Relaxed structures: Au(001) on LaOBr(001) (matlockite structure)

The metal film is strained to fit the substrate, and the learned potential PET-MAD placed it. DFT then relaxed the substrate's upper half and the film's two nearest planes, with the rest of the film rigid.

The substrate's slab alone (20 Br, 20 La and 20 O atoms), relaxed in r2SCAN+rVV10:
60
Lattice="4.1434 8.2869 0 -8.2869 4.1434 0 0 0 33.1437" pbc="T T F"
Br -6.217 4.141 5.5
Br -2.073 4.141 5.5
Br 2.07 4.141 5.5
Br -2.073 8.285 5.5
Br 2.07 8.285 5.5
La -0.002 2.07 7.087
La -4.145 6.213 7.087
La -0.002 6.213 7.087
La -4.145 10.357 7.087
La -0.002 10.357 7.087
O -2.074 2.07 8.278
O -4.146 4.142 8.278
O -0.002 4.142 8.278
O -6.217 6.213 8.278
O -2.074 6.213 8.278
O 2.07 6.213 8.278
O -4.146 8.285 8.278
O -0.002 8.285 8.278
O 4.141 8.285 8.278
O -2.074 10.357 8.278
La -6.217 4.142 9.472
La -2.074 4.142 9.472
La 2.07 4.142 9.472
La -2.073 8.285 9.472
La 2.07 8.285 9.472
Br -4.143 2.072 10.97
Br 0 2.072 10.97
Br -4.143 6.215 10.97
Br 0 6.215 10.97
Br -4.143 10.359 10.97
Br -6.215 4.143 13.006
Br -2.072 4.143 13.006
Br 2.072 4.143 13.006
Br -2.072 8.287 13.006
Br 2.072 8.287 13.006
La -0.002 2.07 14.503
La -4.145 6.213 14.503
La -0.002 6.213 14.503
La -4.145 10.357 14.503
La -0.002 10.357 14.503
O -2.074 2.07 15.696
O -4.146 4.141 15.696
O -0.003 4.141 15.696
O -6.218 6.213 15.696
O -2.074 6.213 15.696
O 2.069 6.213 15.696
O -4.146 8.285 15.696
O -0.002 8.285 15.696
O 4.141 8.285 15.696
O -2.074 10.357 15.696
La -6.218 4.141 16.887
La -2.074 4.141 16.887
La 2.069 4.141 16.887
La -2.074 8.285 16.887
La 2.069 8.285 16.887
Br -0.002 2.07 18.474
Br -4.146 6.213 18.474
Br -0.002 6.213 18.474
Br -4.146 10.356 18.474
Br -0.002 10.356 18.474

The strained film alone (40 Au atoms), relaxed in r2SCAN+rVV10:
40
Lattice="4.1434 8.2869 0 -8.2869 4.1434 0 0 0 33.1437" pbc="T T F"
Au -1.101 1.549 20.851
Au -0.687 4.449 20.851
Au -3.587 4.864 20.851
Au -6.488 5.278 20.851
Au 2.628 6.936 20.851
Au -0.273 7.35 20.851
Au -3.173 7.764 20.851
Au -6.073 8.179 20.851
Au 0.142 10.25 20.851
Au -2.759 10.665 20.851
Au 0.558 2.794 22.842
Au -2.343 3.208 22.842
Au -5.243 3.622 22.842
Au 0.972 5.694 22.842
Au -1.928 6.108 22.842
Au -4.829 6.523 22.842
Au 1.386 8.595 22.842
Au -1.514 9.009 22.842
Au -4.414 9.423 22.842
Au -4 12.324 22.842
Au -1.096 1.555 24.867
Au -0.681 4.455 24.867
Au -3.582 4.87 24.867
Au -6.482 5.284 24.867
Au 2.633 6.941 24.867
Au -0.267 7.356 24.867
Au -3.168 7.77 24.867
Au -6.068 8.184 24.867
Au 0.147 10.256 24.867
Au -2.753 10.67 24.867
Au 0.562 2.798 26.917
Au -2.339 3.212 26.917
Au -5.239 3.627 26.917
Au 0.976 5.698 26.917
Au -1.924 6.113 26.917
Au -4.825 6.527 26.917
Au 1.39 8.599 26.917
Au -1.51 9.013 26.917
Au -4.41 9.427 26.917
Au -3.996 12.328 26.917
